Relaxed crystal structures

PrAu2Al2 (P4/nmm), relaxed in r2SCAN:
{"group": "P4/nmm", "origin": 2, "cell": {"a": 4.414, "c": 10.459}, "sites": [["Pr", "2c", 0.25, 0.25, 0.2494], ["Au", "2a", 0.75, 0.25, 0], ["Au", "2c", 0.25, 0.25, 0.6292], ["Al", "2b", 0.75, 0.25, 0.5], ["Al", "2c", 0.25, 0.25, 0.8699]]}

ThNiAuGaAl (P4/nmm), relaxed in r2SCAN:
{"group": "P4/nmm", "origin": 2, "cell": {"a": 4.261, "c": 10.134}, "sites": [["Th", "2c", 0.25, 0.25, 0.2664], ["Au", "2a", 0.75, 0.25, 0], ["Ni", "2c", 0.25, 0.25, 0.6202], ["Ga", "2b", 0.75, 0.25, 0.5], ["Al", "2c", 0.25, 0.25, 0.8521]]}

ThAu2AlSi (P4/nmm), relaxed in r2SCAN:
{"group": "P4/nmm", "origin": 2, "cell": {"a": 4.339, "c": 10.436}, "sites": [["Th", "2c", 0.25, 0.25, 0.2552], ["Au", "2a", 0.75, 0.25, 0], ["Si", "2c", 0.25, 0.25, 0.6371], ["Au", "2b", 0.75, 0.25, 0.5], ["Al", "2c", 0.25, 0.25, 0.8706]]}

UAu2Al2 (P4/nmm), relaxed in r2SCAN:
{"group": "P4/nmm", "origin": 2, "cell": {"a": 4.348, "c": 10.539}, "sites": [["U", "2c", 0.25, 0.25, 0.2478], ["Au", "2a", 0.75, 0.25, 0], ["Au", "2c", 0.25, 0.25, 0.6313], ["Al", "2b", 0.75, 0.25, 0.5], ["Al", "2c", 0.25, 0.25, 0.8673]]}

ThAu2InAl (P4/nmm), relaxed in r2SCAN:
{"group": "P4/nmm", "origin": 2, "cell": {"a": 4.405, "c": 11.127}, "sites": [["Th", "2c", 0.25, 0.25, 0.2305], ["Au", "2a", 0.75, 0.25, 0], ["Au", "2c", 0.25, 0.25, 0.6593], ["In", "2b", 0.75, 0.25, 0.5], ["Al", "2c", 0.25, 0.25, 0.8796]]}

ThMgAu2Al (P4/nmm), relaxed in r2SCAN:
{"group": "P4/nmm", "origin": 2, "cell": {"a": 4.42, "c": 10.914}, "sites": [["Th", "2c", 0.25, 0.25, 0.2298], ["Au", "2a", 0.75, 0.25, 0], ["Au", "2c", 0.25, 0.25, 0.6486], ["Mg", "2b", 0.75, 0.25, 0.5], ["Al", "2c", 0.25, 0.25, 0.8758]]}

ThAu2TlAl (P4/nmm), relaxed in r2SCAN:
{"group": "P4/nmm", "origin": 2, "cell": {"a": 4.423, "c": 11.346}, "sites": [["Th", "2c", 0.25, 0.25, 0.2252], ["Au", "2a", 0.75, 0.25, 0], ["Au", "2c", 0.25, 0.25, 0.6707], ["Tl", "2b", 0.75, 0.25, 0.5], ["Al", "2c", 0.25, 0.25, 0.8848]]}

ThAgAuInAl (P4/nmm), relaxed in r2SCAN:
{"group": "P4/nmm", "origin": 2, "cell": {"a": 4.376, "c": 11.332}, "sites": [["Th", "2c", 0.25, 0.25, 0.2345], ["Ag", "2a", 0.75, 0.25, 0], ["Au", "2c", 0.25, 0.25, 0.6581], ["In", "2b", 0.75, 0.25, 0.5], ["Al", "2c", 0.25, 0.25, 0.8753]]}

DyAu2Al2 (P4/nmm), relaxed in r2SCAN:
{"group": "P4/nmm", "origin": 2, "cell": {"a": 4.3, "c": 10.473}, "sites": [["Dy", "2c", 0.25, 0.25, 0.2489], ["Au", "2a", 0.75, 0.25, 0], ["Au", "2c", 0.25, 0.25, 0.6339], ["Al", "2b", 0.75, 0.25, 0.5], ["Al", "2c", 0.25, 0.25, 0.8678]]}

ThAu2InAl (P4/nmm), relaxed in r2SCAN:
{"group": "P4/nmm", "origin": 2, "cell": {"a": 4.29, "c": 11.835}, "sites": [["Th", "2c", 0.25, 0.25, 0.2335], ["Al", "2a", 0.75, 0.25, 0], ["Au", "2c", 0.25, 0.25, 0.6532], ["In", "2b", 0.75, 0.25, 0.5], ["Au", "2c", 0.25, 0.25, 0.8806]]}

ThAu2InAl (Pnma), relaxed in r2SCAN:
{"group": "Pnma", "cell": {"a": 8.392, "b": 4.413, "c": 11.87}, "sites": [["Th", "4c", 0.2797, 0.75, 0.3386], ["In", "4c", 0.1315, 0.25, 0.1508], ["Al", "4c", 0.4068, 0.75, 0.0459], ["Au", "4c", 0.464, 0.25, 0.1536], ["Au", "4c", 0.1158, 0.75, 0.0079]]}

ThAu2InAl (Pnma), no spin, relaxed in r2SCAN:
{"group": "Pnma", "cell": {"a": 7.796, "b": 4.497, "c": 12.259}, "sites": [["Th", "4c", 0.3429, 0.75, 0.3197], ["In", "4c", 0.1804, 0.25, 0.139], ["Al", "4c", 0.4361, 0.75, 0.0635], ["Au", "4c", 0.5499, 0.25, 0.1491], ["Au", "4c", 0.1281, 0.75, -0.0015]]}
